Relaxed point defects in MgAl2SiN4 (Pmn21)

Each is one defect in a periodic cell, named by the atoms that it adds and removes. Nearby atoms may have rearranged, and its site needn't be the most stable one. Unless it was free, the lattice is the bulk crystal's, which may come from another functional.

One N vacancy (Al16Mg8N31Si8, charge +3), loosely relaxed in r2SCAN+rVV10:
63
Lattice="6.3182 5.3239 -4.9755 6.3182 -5.3239 -4.9755 -6.3182 5.3239 -4.9755" pbc="T T T"
Si 6.312 4.334 -12.455
Mg 3.233 4.532 -12.302
N 4.918 3.543 -11.812
N 7.731 3.557 -11.832
N 3.171 6.453 -11.705
Si 3.187 0.937 -9.98
Si 9.461 0.958 -9.965
Al 1.609 3.559 -10.013
Mg 0.013 6.258 -9.96
Si 3.158 6.307 -9.966
Mg 6.32 0.874 -9.891
Al 4.745 3.547 -9.938
Al 7.899 3.554 -9.946
Al 1.584 8.881 -9.949
N 3.142 4.566 -9.55
N 1.736 1.785 -9.386
N 4.554 1.778 -9.346
N 8.07 1.778 -9.35
N 0.017 4.26 -9.253
N 1.757 7.112 -9.342
N 6.318 4.24 -9.219
N -0.007 9.561 -9.217
Al 1.583 1.387 -7.609
Si -0.322 4.594 -7.647
Si 6.279 -0.919 -7.463
Al -1.563 1.755 -7.483
Al 4.747 1.776 -7.477
Al 7.886 1.776 -7.472
Si 6.323 4.358 -7.48
Mg 3.323 4.543 -7.477
Al -1.621 7.145 -7.473
Al 1.596 7.123 -7.48
Mg 3.194 -0.916 -7.407
Mg -3.21 4.431 -7.414
N 7.749 -1.779 -6.977
N -0.02 0.74 -7.036
N 6.308 0.768 -7.044
N 0.002 6.12 -7.041
N 4.921 3.528 -6.852
N 4.932 -1.794 -6.845
N -1.327 3.535 -6.846
N 7.71 3.534 -6.848
N 3.136 1.099 -6.735
N -3.149 6.372 -6.739
N 3.155 6.399 -6.736
Mg 6.27 -4.494 -4.967
Al 4.699 -1.802 -4.999
Si 3.154 0.946 -4.974
Al 4.734 3.545 -4.982
Mg -0.01 0.852 -4.919
Al -1.587 3.555 -4.944
N 3.174 -0.764 -4.556
N 3.159 4.56 -4.555
N -3.158 4.566 -4.549
N 4.556 -3.551 -4.37
N -1.752 1.786 -4.367
N 4.554 1.774 -4.369
N 1.744 1.741 -4.342
Al 1.641 3.555 -4.337
N -0.025 4.271 -4.24
Al -1.559 1.764 -2.493
Al 1.557 1.679 -2.444
N -0.018 0.739 -2.061

One N vacancy (Al16Mg8N31Si8, charge -3), loosely relaxed in r2SCAN+rVV10:
63
Lattice="6.3182 5.3239 -4.9755 6.3182 -5.3239 -4.9755 -6.3182 5.3239 -4.9755" pbc="T T T"
Si 6.312 4.356 -12.468
Mg 3.114 4.48 -12.335
N 7.719 3.53 -11.846
N 4.89 3.578 -11.839
N 3.178 6.465 -11.722
Mg 6.35 0.762 -10.02
Si 3.169 0.92 -9.99
Si 9.466 0.937 -9.96
Al 4.727 3.545 -9.956
Al 7.893 3.545 -9.959
Si 3.185 6.274 -9.976
Al 1.597 8.872 -9.973
Mg -0.022 0.843 -9.878
Mg -0.026 6.214 -9.841
Al 1.549 3.556 -9.721
N 3.21 4.581 -9.583
N 1.748 1.663 -9.407
N 4.577 1.751 -9.355
N 1.786 7.112 -9.359
N 8.054 1.773 -9.348
N -0.105 4.31 -9.279
N 6.314 4.251 -9.234
N -0.006 9.526 -9.244
Mg 3.153 -0.899 -7.456
Al 4.734 1.75 -7.462
Al -1.508 1.804 -7.467
Al 7.876 1.775 -7.467
Si 6.292 4.38 -7.487
Al 1.551 7.031 -7.472
Al -1.631 7.153 -7.508
Si 6.317 -0.963 -7.383
Al 1.612 1.891 -7.448
Mg -3.059 4.442 -7.399
Mg 2.9 4.394 -7.386
Si 0.339 4.455 -7.441
N 0.007 0.732 -7.08
N -0.104 6.254 -7.127
N 6.325 0.776 -6.994
N 4.875 3.552 -6.884
N 7.717 3.559 -6.878
N 4.884 -1.81 -6.84
N -1.219 3.545 -6.835
N -3.151 6.386 -6.751
N 7.707 -1.791 -6.742
N 3.189 0.985 -6.737
N 3.172 6.406 -6.724
Al 1.506 3.553 -5.102
Al 4.7 -1.753 -4.971
Mg 0.034 0.883 -4.977
Si 3.122 0.943 -4.988
Al -1.512 3.536 -4.973
Al 4.683 3.567 -5.001
N -3.125 4.519 -4.601
N 3.121 -0.775 -4.531
N 3.172 4.579 -4.499
N 4.545 -3.535 -4.359
N -1.731 1.765 -4.366
N 4.509 1.811 -4.405
N 1.75 1.747 -4.286
N -0.019 4.232 -4.127
Al -1.576 1.749 -2.483
Al 1.559 1.775 -2.428
N -0.022 0.748 -2.042

One N vacancy (Al16Mg8N31Si8, charge +2, atomic moments summing to 0.4 μB), loosely relaxed in r2SCAN+rVV10:
63
Lattice="6.3182 5.3239 -4.9755 6.3182 -5.3239 -4.9755 -6.3182 5.3239 -4.9755" pbc="T T T"
Si 6.323 4.347 -12.457
Mg 3.217 4.505 -12.317
N 4.925 3.538 -11.82
N 7.73 3.549 -11.83
N 3.165 6.435 -11.706
Si 3.177 0.94 -9.975
Si 9.463 0.962 -9.967
Al 1.601 3.558 -10.006
Si 3.157 6.294 -9.963
Al 1.586 8.88 -9.953
Mg -0.029 0.84 -9.922
Mg 6.318 0.874 -9.909
Al 4.74 3.548 -9.941
Al 7.9 3.554 -9.946
Mg 0.004 6.227 -9.924
N 3.145 4.562 -9.55
N 1.745 1.788 -9.378
N 4.556 1.777 -9.345
N 8.067 1.776 -9.345
N 0.01 4.246 -9.262
N 1.757 7.109 -9.344
N 6.316 4.242 -9.22
N -0.004 9.562 -9.221
Si -0.13 4.472 -7.573
Si 6.28 -0.927 -7.464
Al 1.564 1.582 -7.548
Al -1.57 1.756 -7.478
Al 4.749 1.778 -7.472
Al 7.883 1.774 -7.465
Si 6.317 4.367 -7.48
Al -1.595 7.114 -7.472
Al 1.592 7.113 -7.475
Mg 3.168 -0.88 -7.417
Mg -3.171 4.442 -7.416
Mg 3.205 4.482 -7.438
N 0.012 6.096 -7.053
N 7.737 -1.779 -6.957
N -0.011 0.751 -7.044
N 6.306 0.765 -7.034
N 4.915 -1.788 -6.853
N 4.909 3.541 -6.858
N 7.714 3.542 -6.856
N -1.341 3.527 -6.85
N 3.137 1.109 -6.737
N -3.152 6.385 -6.739
N 3.154 6.387 -6.737
Al 4.706 -1.787 -4.99
Si 3.157 0.947 -4.982
Al -1.591 3.549 -4.958
Al 4.737 3.548 -4.982
Mg -0.015 0.85 -4.926
N 3.165 -0.76 -4.56
N -3.157 4.563 -4.56
N 3.162 4.564 -4.551
Al 1.627 3.56 -4.471
N 4.555 -3.549 -4.372
N 1.741 1.747 -4.354
N -1.754 1.78 -4.366
N 4.551 1.78 -4.371
N -0.03 4.272 -4.244
Al 1.56 1.702 -2.454
Al -1.569 1.758 -2.489
N -0.012 0.748 -2.058

One N vacancy (Al16Mg8N31Si8, charge -2, atomic moments summing to 0.3 μB), loosely relaxed in r2SCAN+rVV10:
63
Lattice="6.3182 5.3239 -4.9755 6.3182 -5.3239 -4.9755 -6.3182 5.3239 -4.9755" pbc="T T T"
Si 6.308 4.366 -12.463
Mg 3.118 4.485 -12.387
N 7.712 3.537 -11.84
N 4.88 3.591 -11.836
N 3.177 6.452 -11.72
Mg 6.332 0.8 -9.967
Si 3.163 0.942 -9.956
Si 9.465 0.943 -9.97
Al 7.897 3.547 -9.953
Si 3.174 6.276 -9.971
Al 1.589 8.875 -9.967
Mg -0.002 0.856 -9.857
Al 4.721 3.555 -9.947
Mg -0.022 6.215 -9.883
Al 1.567 3.568 -9.83
N 3.185 4.579 -9.556
N 1.771 7.111 -9.358
N 1.759 1.735 -9.332
N 4.575 1.765 -9.343
N 8.058 1.772 -9.35
N -0.068 4.296 -9.284
N 6.313 4.25 -9.229
N -0.012 9.538 -9.238
Al 4.74 1.749 -7.458
Al -1.518 1.803 -7.464
Al 7.884 1.776 -7.469
Si 6.295 4.376 -7.482
Si 0.241 4.519 -7.492
Al 1.545 7.056 -7.47
Al -1.642 7.158 -7.484
Si 6.326 -0.969 -7.434
Mg 3.159 -0.914 -7.449
Al 1.629 1.846 -7.367
Mg 2.921 4.41 -7.38
Mg -3.082 4.452 -7.389
N 0.007 0.743 -7.071
N -0.108 6.252 -7.085
N 6.331 0.762 -7.026
N 4.908 -1.809 -6.856
N 4.879 3.546 -6.882
N -1.235 3.563 -6.854
N 7.717 3.554 -6.871
N 7.718 -1.791 -6.786
N 3.212 0.962 -6.723
N -3.167 6.396 -6.719
N 3.16 6.415 -6.732
Al 1.537 3.462 -5.097
Al 4.711 -1.769 -4.978
Mg 0.024 0.871 -4.965
Si 3.147 0.919 -4.975
Al -1.527 3.54 -4.989
Al 4.689 3.562 -5.005
N -3.136 4.535 -4.59
N 3.139 4.562 -4.562
N 3.143 -0.791 -4.524
N 4.55 -3.547 -4.361
N -1.739 1.769 -4.371
N 4.525 1.802 -4.388
N 1.762 1.705 -4.278
N 0.006 4.217 -4.19
Al -1.574 1.744 -2.485
Al 1.556 1.758 -2.432
N -0.02 0.745 -2.03

One N vacancy (Al16Mg8N31Si8, charge -4, atomic moments summing to 0.4 μB), loosely relaxed in r2SCAN+rVV10:
63
Lattice="6.3182 5.3239 -4.9755 6.3182 -5.3239 -4.9755 -6.3182 5.3239 -4.9755" pbc="T T T"
Si 6.299 4.33 -12.475
Mg 3.126 4.477 -12.318
N 7.712 3.507 -11.852
N 4.891 3.536 -11.839
N 3.168 6.46 -11.725
Mg 6.357 0.743 -10.037
Si 3.164 0.926 -9.974
Al 4.744 3.54 -9.959
Al 7.892 3.545 -9.97
Si 3.196 6.28 -9.985
Al 1.599 8.869 -9.967
Si 9.473 0.943 -9.948
Mg -0.015 0.847 -9.841
Mg -0.024 6.207 -9.823
Al 1.558 3.566 -9.699
N 3.237 4.589 -9.609
N 1.753 1.681 -9.393
N 4.586 1.75 -9.353
N 1.794 7.105 -9.358
N 8.05 1.778 -9.349
N -0.099 4.307 -9.282
N -0.013 9.508 -9.251
N 6.325 4.269 -9.238
Al -1.511 1.823 -7.464
Al 4.712 1.761 -7.456
Al 7.874 1.774 -7.466
Si 6.316 4.392 -7.487
Al 1.552 6.999 -7.469
Al -1.62 7.115 -7.507
Si 6.32 -0.955 -7.394
Mg 3.14 -0.9 -7.447
Al 1.578 1.983 -7.417
Si 0.354 4.306 -7.406
Mg 2.977 4.407 -7.399
Mg -3.1 4.46 -7.42
N -0.035 0.69 -7.089
N -0.09 6.208 -7.138
N 6.318 0.784 -6.992
N 4.922 3.56 -6.887
N 7.728 3.562 -6.875
N 4.888 -1.799 -6.844
N -1.361 3.57 -6.842
N 7.709 -1.778 -6.74
N 3.171 0.976 -6.743
N -3.157 6.388 -6.739
N 3.19 6.422 -6.716
Al 1.518 3.546 -5.186
Al 4.707 -1.745 -4.97
Mg 0.044 0.912 -5.01
Si 3.114 0.951 -5
Al -1.528 3.546 -4.986
Al 4.657 3.567 -5.011
N -3.141 4.53 -4.572
N 3.116 -0.774 -4.547
N 3.186 4.607 -4.46
N 4.547 -3.52 -4.362
N -1.726 1.772 -4.362
N 4.508 1.806 -4.409
N 1.754 1.744 -4.276
N -0.019 4.228 -4.137
Al -1.561 1.761 -2.48
Al 1.563 1.793 -2.424
N -0.01 0.756 -2.027

One Al vacancy (Al15Mg8N32Si8, charge -2, atomic moments summing to 0.7 μB), loosely relaxed in r2SCAN+rVV10:
63
Lattice="6.3182 5.3239 -4.9755 6.3182 -5.3239 -4.9755 -6.3182 5.3239 -4.9755" pbc="T T T"
Si 6.266 4.352 -12.437
Mg 3.176 4.48 -12.37
N 4.881 3.483 -11.809
N 7.694 3.529 -11.818
N 3.13 6.431 -11.696
Si 3.219 0.917 -9.967
Si 9.479 0.953 -9.969
Si 3.174 6.283 -9.957
Mg 6.338 0.835 -9.933
Al 1.579 3.604 -9.914
Al 4.743 3.556 -9.944
Al 7.9 3.565 -9.945
Mg -0.023 6.207 -9.894
Al 1.586 8.866 -9.946
Mg -0.004 0.858 -9.649
N 1.786 1.788 -9.559
N 3.174 4.573 -9.529
N 4.592 1.769 -9.345
N 8.065 1.778 -9.35
N 1.766 7.095 -9.328
N -0.022 4.266 -9.223
N 6.321 4.279 -9.214
N -0.002 9.503 -9.218
Si 6.318 -0.945 -7.463
Al -1.579 1.776 -7.455
Al 7.884 1.774 -7.466
Si 0.028 4.378 -7.456
Si 6.32 4.399 -7.46
Al -1.596 7.084 -7.464
Mg 3.105 -0.806 -7.408
Al 4.747 1.755 -7.449
Mg -3.157 4.445 -7.417
Mg 3.152 4.427 -7.413
Al 1.56 7.078 -7.445
N -0.208 0.657 -7.099
N -0.046 6.119 -7.061
N 6.355 0.765 -7.038
N 4.911 -1.779 -6.86
N 4.93 3.549 -6.859
N 7.721 3.547 -6.853
N 7.724 -1.772 -6.836
N -1.404 3.555 -6.843
N 1.422 3.747 -6.82
N 3.313 1.012 -6.705
N -3.172 6.374 -6.735
N 3.173 6.41 -6.736
Mg 0.057 0.892 -5.102
Al 4.71 -1.745 -4.982
Si 3.165 0.956 -5.042
Al -1.565 3.544 -4.962
Al 1.599 3.545 -5.034
Al 4.721 3.544 -4.977
N -3.152 4.543 -4.552
N 3.138 -0.764 -4.522
N 3.179 4.576 -4.524
N 4.53 -3.508 -4.367
N -1.729 1.768 -4.365
N 1.762 1.783 -4.365
N 4.545 1.789 -4.34
N 0.011 4.238 -4.227
Al -1.549 1.764 -2.471
Al 1.555 1.768 -2.486
N 0.006 0.763 -1.996

One Si vacancy (Al16Mg8N32Si7, charge -4), loosely relaxed in r2SCAN+rVV10:
63
Lattice="6.3182 5.3239 -4.9755 6.3182 -5.3239 -4.9755 -6.3182 5.3239 -4.9755" pbc="T T T"
Si 6.32 4.392 -12.458
Mg 3.141 4.463 -12.398
N 4.891 3.632 -11.816
N 7.748 3.632 -11.815
N 3.121 6.344 -11.714
Mg 6.318 0.741 -10.139
Si 3.176 0.947 -9.95
Al 1.564 3.555 -9.952
Si 3.163 6.262 -9.974
Al 1.611 8.883 -9.97
Si 9.461 0.946 -9.949
Al 4.732 3.557 -9.94
Al 7.906 3.556 -9.939
Mg 0 0.907 -9.829
N 0 4.18 -9.513
N 3.169 4.553 -9.529
N 4.595 1.769 -9.353
N 8.041 1.768 -9.353
Mg 0.001 6.086 -9.368
N 1.788 1.769 -9.345
N 1.815 7.145 -9.333
N 6.318 4.269 -9.221
N 0 9.555 -9.234
Si 6.319 4.379 -7.471
Si 6.318 -0.954 -7.418
Mg 3.179 -0.861 -7.424
Al 4.777 1.742 -7.448
Al 7.862 1.742 -7.448
Al -1.594 1.832 -7.449
Al 1.595 1.832 -7.449
Mg -3.078 4.466 -7.417
Mg 3.079 4.466 -7.417
Al -1.581 7.164 -7.441
Al 1.583 7.164 -7.44
N 0.001 6.408 -7.15
N 0.001 0.77 -7.095
N 6.319 0.762 -7.026
N 4.88 -1.82 -6.903
N 7.756 -1.819 -6.903
N 4.917 3.553 -6.875
N 7.721 3.554 -6.875
N 3.2 1.02 -6.739
N -1.604 3.439 -6.748
N 1.606 3.439 -6.748
N -3.157 6.414 -6.718
N 3.158 6.413 -6.717
Al 4.754 -1.77 -4.977
Mg 0.001 0.883 -5
Si 3.156 0.938 -4.999
Al -1.585 3.522 -4.992
Al 1.586 3.522 -4.992
Al 4.707 3.559 -4.995
N 3.15 -0.771 -4.554
N -3.172 4.582 -4.512
N 3.173 4.582 -4.511
N 4.531 -3.556 -4.369
N 4.503 1.821 -4.358
N -1.739 1.713 -4.339
N 1.74 1.713 -4.34
N 0 4.223 -4.21
Al -1.572 1.745 -2.48
Al 1.573 1.746 -2.48
N 0.001 0.749 -2.015

One Si vacancy (Al16Mg8N32Si7, charge -3, atomic moments summing to 0.7 μB), loosely relaxed in r2SCAN+rVV10:
63
Lattice="6.3182 5.3239 -4.9755 6.3182 -5.3239 -4.9755 -6.3182 5.3239 -4.9755" pbc="T T T"
Si 6.319 4.381 -12.458
Mg 3.139 4.47 -12.4
N 4.887 3.631 -11.815
N 7.751 3.631 -11.816
N 3.134 6.369 -11.713
Mg 6.319 0.781 -10.117
Si 3.179 0.944 -9.957
Si 9.458 0.943 -9.957
Si 3.163 6.267 -9.969
Al 1.604 8.88 -9.967
Mg 0.001 0.893 -9.856
Al 1.578 3.544 -9.948
Al 4.729 3.559 -9.938
Al 7.907 3.558 -9.939
N -0.003 4.165 -9.461
N 3.162 4.556 -9.525
Mg 0 6.103 -9.379
N 1.785 1.758 -9.347
N 4.589 1.771 -9.348
N 8.048 1.771 -9.349
N 1.813 7.142 -9.334
N 6.318 4.263 -9.221
N 0 9.557 -9.233
Al -1.576 1.787 -7.467
Al 1.581 1.792 -7.463
Si 6.319 4.379 -7.474
Mg 3.18 -0.855 -7.428
Si 6.319 -0.942 -7.43
Al 4.777 1.749 -7.445
Al 7.86 1.749 -7.446
Mg -3.075 4.476 -7.421
Mg 3.074 4.473 -7.418
Al -1.576 7.165 -7.441
Al 1.577 7.164 -7.441
N 0.002 0.758 -7.085
N 0 6.385 -7.144
N 6.319 0.761 -7.01
N 4.891 -1.807 -6.893
N 7.746 -1.806 -6.889
N 4.911 3.556 -6.872
N 7.728 3.557 -6.873
N -1.56 3.423 -6.766
N 1.561 3.425 -6.761
N 3.188 1.041 -6.737
N -3.154 6.416 -6.722
N 3.156 6.416 -6.723
Al 4.737 -1.781 -4.977
Mg 0.001 0.871 -4.986
Si 3.156 0.943 -4.994
Al -1.567 3.527 -4.976
Al 1.572 3.526 -4.976
Al 4.714 3.556 -4.991
N 3.155 -0.768 -4.551
N -3.156 4.569 -4.536
N 3.159 4.571 -4.531
N 4.534 -3.565 -4.374
N 4.506 1.819 -4.358
N -1.738 1.729 -4.346
N 1.739 1.727 -4.343
N 0.002 4.243 -4.217
Al -1.571 1.75 -2.48
Al 1.573 1.752 -2.478
N 0.001 0.752 -2.028

One interstitial N atom (Al16Mg8N33Si8, charge +1, atomic moments summing to 1.4 μB), loosely relaxed in r2SCAN+rVV10:
65
Lattice="6.3182 5.3239 -4.9755 6.3182 -5.3239 -4.9755 -6.3182 5.3239 -4.9755" pbc="T T T"
Si 6.242 4.051 -12.492
Mg 3.184 4.464 -12.372
N 5.828 5.647 -11.86
N 4.847 3.352 -11.839
N 7.708 3.502 -11.831
N 3.118 6.43 -11.705
Si 3.164 0.919 -9.969
Si 9.493 0.947 -9.952
Al 4.728 3.507 -9.96
Al 1.597 3.572 -9.978
Si 3.161 6.281 -9.965
Al 1.604 8.852 -9.952
Mg 0.011 0.85 -9.93
Mg 6.323 0.852 -9.916
Al 7.905 3.532 -9.948
Mg 0.013 6.172 -9.911
N 3.185 4.564 -9.566
N 1.767 1.786 -9.361
N 4.558 1.745 -9.334
N 8.084 1.768 -9.341
N 1.757 7.086 -9.33
N 0.015 4.234 -9.224
N 6.315 4.208 -9.225
N -0.005 9.535 -9.222
Si 6.331 -0.952 -7.488
Al 4.786 1.749 -7.464
Al 7.859 1.762 -7.469
Al -1.716 1.884 -7.486
Al 1.831 2.006 -7.525
Si 0.038 4.392 -7.486
Si 6.314 4.351 -7.477
Al -1.613 6.963 -7.483
Al 1.589 7.044 -7.457
Mg 3.143 -0.865 -7.41
Mg 3.242 4.549 -7.45
N 6.329 0.748 -7.043
N 0.003 6.078 -7.047
N 4.924 -1.762 -6.861
N 7.732 -1.778 -6.867
N 0.205 1.407 -6.86
N 4.915 3.53 -6.858
N 7.708 3.532 -6.851
N -1.401 3.6 -6.856
N 1.507 3.693 -6.864
N 3.193 1.077 -6.74
N -3.192 6.339 -6.732
N 3.187 6.432 -6.714
Al 4.744 -1.758 -4.988
Si 3.164 0.941 -4.997
Al 4.71 3.525 -4.984
Al -1.586 3.568 -4.964
Al 1.618 3.583 -4.97
Mg 0.003 0.873 -4.702
N 3.15 -0.773 -4.577
N -3.171 4.547 -4.537
N 3.191 4.572 -4.528
N 4.586 -3.54 -4.359
N 4.572 1.743 -4.384
N -1.769 1.796 -4.361
N 1.787 1.794 -4.366
N 0.011 4.238 -4.256
Mg 3.12 -0.876 -2.459
Al -1.573 1.804 -2.48
Al 1.593 1.779 -2.483
N 0 0.759 -2.112

One interstitial N atom (Al16Mg8N33Si8, charge +3), loosely relaxed in r2SCAN+rVV10:
65
Lattice="6.3182 5.3239 -4.9755 6.3182 -5.3239 -4.9755 -6.3182 5.3239 -4.9755" pbc="T T T"
Si 6.305 3.949 -12.506
Mg 3.147 4.445 -12.397
N 4.87 3.447 -11.815
N 7.742 3.451 -11.814
N 3.125 6.381 -11.708
Si 3.161 0.907 -9.966
Si 9.448 0.904 -9.966
Al 1.566 3.58 -9.988
Si 3.148 6.255 -9.959
Mg 6.306 0.843 -9.891
Al 4.7 3.502 -9.919
Al 7.909 3.504 -9.917
Mg -0.013 6.164 -9.912
Al 1.603 8.841 -9.946
N 3.154 4.543 -9.537
N 1.74 1.774 -9.382
N 4.533 1.741 -9.318
N 8.078 1.742 -9.318
N 1.742 7.071 -9.342
N -0.014 4.224 -9.218
N 6.303 4.156 -9.209
N -0.014 9.56 -9.196
Al -1.937 2.018 -7.59
Al 1.911 2.017 -7.588
Si 6.308 -0.968 -7.489
Si 6.308 4.31 -7.457
Si -0.012 4.395 -7.493
Al -1.619 6.993 -7.477
Al 1.592 6.994 -7.476
Mg 3.144 -0.877 -7.424
Al 4.781 1.727 -7.447
Al 7.829 1.726 -7.447
Mg 3.221 4.508 -7.422
N -0.011 1.39 -7.247
N 6.304 0.724 -7.029
N -0.014 6.075 -7.033
N 4.899 -1.779 -6.871
N 7.712 -1.782 -6.868
N 4.907 3.51 -6.84
N 7.706 3.508 -6.837
N -1.437 3.598 -6.843
N 1.413 3.599 -6.841
N -0.02 0.385 -6.654
N 3.169 1.057 -6.732
N -3.189 6.385 -6.72
N 3.162 6.386 -6.719
Mg 6.305 -4.471 -5.001
Al 4.727 -1.745 -5.014
Si 3.143 0.931 -4.982
Al 4.69 3.518 -4.973
Al -1.605 3.548 -4.942
Al 1.576 3.551 -4.94
N 3.14 -0.781 -4.562
N -3.182 4.541 -4.548
N 3.156 4.538 -4.546
N 4.55 -3.551 -4.408
Mg -0.013 0.832 -4.449
N 4.55 1.747 -4.367
N -1.784 1.77 -4.363
N 1.756 1.772 -4.364
N -0.016 4.227 -4.252
Al -1.611 1.791 -2.468
Al 1.584 1.788 -2.469
Mg 3.07 -0.816 -2.447
N -0.015 0.739 -2.143

One interstitial N atom (Al16Mg8N33Si8, charge -3), relaxed in r2SCAN+rVV10:
65
Lattice="6.3182 5.3239 -4.9755 6.3182 -5.3239 -4.9755 -6.3182 5.3239 -4.9755" pbc="T T T"
Si 6.316 4.356 -12.505
N 7.69 3.474 -11.861
N 4.906 3.627 -11.823
N 3.15 6.396 -11.736
Si 9.466 0.944 -9.991
Al 1.545 3.603 -9.962
Al 4.753 3.603 -9.96
Al 7.914 3.583 -9.982
Si 3.148 6.249 -9.987
Al 1.531 8.808 -10.038
Mg -0.046 0.805 -9.871
Mg 6.342 0.806 -9.869
Si 3.149 0.893 -9.726
N 1.622 1.848 -9.519
N 4.674 1.849 -9.51
N 3.149 4.566 -9.52
N 8.079 1.793 -9.373
N 1.724 7.046 -9.368
N -0.054 4.307 -9.269
N 6.352 4.307 -9.268
N -0.044 9.494 -9.272
N 3.144 0.68 -7.969
Mg 3.15 -1.161 -7.639
Si 6.302 -0.968 -7.53
Mg 9.469 -0.882 -7.477
Al -1.552 1.741 -7.504
Al 1.74 1.75 -7.5
Al 4.553 1.748 -7.498
Al 7.851 1.741 -7.503
Si -0.037 4.385 -7.526
Si 6.333 4.384 -7.526
Al 1.526 7.027 -7.477
Mg 3.149 4.402 -7.391
Mg -3.169 4.469 -7.246
Al -1.569 7.1 -7.222
N 0.046 0.754 -7.091
N 6.254 0.753 -7.091
N 1.335 3.572 -6.959
N 4.962 3.572 -6.96
N 0.01 6.047 -6.977
N 4.928 -1.85 -6.886
N 7.713 -1.695 -6.85
N -1.394 3.497 -6.936
N 7.693 3.498 -6.935
N 3.15 6.394 -6.769
N -3.169 6.389 -6.621
N 3.151 2.112 -6.061
Al 1.715 3.378 -5.093
Al 4.58 3.374 -5.095
Al -1.553 3.485 -5.063
Al 4.702 -1.741 -5.007
Mg 0.054 0.885 -4.96
Mg 6.244 0.884 -4.962
N -3.17 4.333 -4.855
Si 3.151 1.088 -4.713
N 3.148 -0.698 -4.599
N 3.149 4.585 -4.582
N 4.535 -3.531 -4.399
N -1.745 1.723 -4.394
N 0.023 4.17 -4.298
N 1.666 1.751 -4.088
N 4.635 1.751 -4.085
Al -1.545 1.703 -2.503
Al 1.549 1.776 -2.246
N -0.029 0.723 -2.003

One interstitial N atom (Al16Mg8N33Si8, charge +2, atomic moments summing to 0.7 μB), loosely relaxed in r2SCAN+rVV10:
65
Lattice="6.3182 5.3239 -4.9755 6.3182 -5.3239 -4.9755 -6.3182 5.3239 -4.9755" pbc="T T T"
Si 6.254 4.063 -12.534
Mg 3.142 4.452 -12.39
N 4.859 3.442 -11.831
N 7.696 3.532 -11.842
N 3.087 6.395 -11.701
Si 3.167 0.917 -9.959
Si 9.465 0.944 -9.966
Al 7.899 3.547 -9.95
Al 1.581 3.568 -9.967
Si 3.142 6.269 -9.958
Al 1.61 8.854 -9.962
Mg 6.316 0.846 -9.907
Al 4.716 3.523 -9.942
Mg 0.005 6.177 -9.917
N 3.163 4.555 -9.549
N 1.751 1.77 -9.338
N 4.554 1.756 -9.336
N 8.074 1.776 -9.349
N 1.743 7.091 -9.334
N 0.002 4.24 -9.229
N 6.306 4.211 -9.233
N -0.013 9.557 -9.249
Si 6.32 -0.962 -7.49
Al 4.816 1.751 -7.47
Al 7.845 1.756 -7.476
Al -1.832 1.884 -7.532
Al 1.938 2.004 -7.529
Si 6.319 4.338 -7.482
Si 0.013 4.374 -7.494
Al -1.599 7.001 -7.467
Al 1.568 7.054 -7.463
Mg 3.15 -0.86 -7.425
Mg -3.185 4.465 -7.424
Mg 3.232 4.548 -7.445
N -0.426 0.522 -7.126
N 6.331 0.737 -7.047
N -0.007 6.066 -7.037
N 4.913 -1.766 -6.862
N 7.717 -1.788 -6.855
N -1.391 3.531 -6.866
N 4.918 3.535 -6.862
N 7.714 3.531 -6.859
N 1.479 3.643 -6.871
N 3.254 1.074 -6.724
N -3.174 6.366 -6.721
N 3.157 6.429 -6.723
N 0.474 1.154 -6.621
Mg 6.317 -4.458 -5.001
Al 4.736 -1.749 -4.994
Si 3.182 0.941 -4.984
Al -1.582 3.543 -4.976
Al 4.697 3.533 -4.995
Al 1.604 3.58 -4.972
N 3.15 -0.767 -4.568
N -3.161 4.542 -4.556
Mg 0.007 0.885 -4.474
N 3.171 4.57 -4.545
N 4.567 -3.542 -4.39
N -1.781 1.778 -4.365
N 1.805 1.806 -4.352
N 4.572 1.765 -4.363
N 0.006 4.224 -4.257
Al -1.611 1.812 -2.476
Al 1.609 1.787 -2.461
N -0.004 0.766 -2.152

One interstitial Al atom (Al17Mg8N32Si8, charge +3), loosely relaxed in r2SCAN+rVV10:
65
Lattice="6.3182 5.3239 -4.9755 6.3182 -5.3239 -4.9755 -6.3182 5.3239 -4.9755" pbc="T T T"
Si 6.269 4.35 -12.487
N 4.869 3.5 -11.908
N 7.67 3.588 -11.843
N 3.147 6.348 -11.667
Al 1.486 3.59 -10.078
Al 4.804 3.59 -10.074
Si 3.145 0.886 -10.004
Al 7.894 3.579 -9.966
Al 1.57 8.868 -9.955
Mg -0.025 0.886 -9.91
Mg 6.318 0.886 -9.911
Si 9.464 1.089 -9.899
Mg 0.021 6.178 -9.856
Si 3.146 6.255 -9.917
N 3.146 4.461 -9.446
N 1.806 1.843 -9.265
N 4.483 1.842 -9.264
N 8.042 1.826 -9.29
N 1.752 7.096 -9.327
N -0.018 9.589 -9.256
N -0.011 4.246 -9.244
N 6.303 4.244 -9.243
Al 3.142 2.897 -8.284
Si 6.342 -0.974 -7.512
Mg 9.466 -0.862 -7.509
Si 0.016 4.362 -7.512
Si 6.277 4.362 -7.511
Al -1.588 7.047 -7.508
Al 1.54 7.157 -7.464
Mg 3.147 -0.899 -7.419
Al -1.613 1.767 -7.422
Al 7.906 1.767 -7.422
Mg -3.171 4.419 -7.44
Al 1.387 1.615 -7.338
Al 4.906 1.617 -7.34
N 0.01 6.07 -7.051
N -0.116 0.699 -6.992
N 6.409 0.699 -6.994
N 1.517 3.495 -6.956
N 4.78 3.495 -6.952
N 7.743 -1.823 -6.936
N 4.942 -1.737 -6.868
Mg 3.149 4.777 -6.875
N 3.147 1.135 -6.819
N -1.36 3.532 -6.849
N 7.654 3.533 -6.849
N -3.171 6.369 -6.748
N 3.147 6.663 -6.656
Al 4.717 -1.745 -4.99
Si 3.147 0.959 -5.025
Al -1.594 3.543 -4.979
Al 1.565 3.548 -4.983
Al 4.73 3.548 -4.983
Mg -0.046 0.853 -4.878
N 3.147 4.622 -4.682
N 3.146 -0.737 -4.607
N -3.171 4.548 -4.559
N -1.778 1.771 -4.351
N 1.738 1.775 -4.426
N 4.556 1.775 -4.425
N 4.568 -3.499 -4.314
N -0.006 4.265 -4.281
Al 1.564 1.722 -2.533
Al -1.564 1.832 -2.488
N -0.034 0.746 -2.075
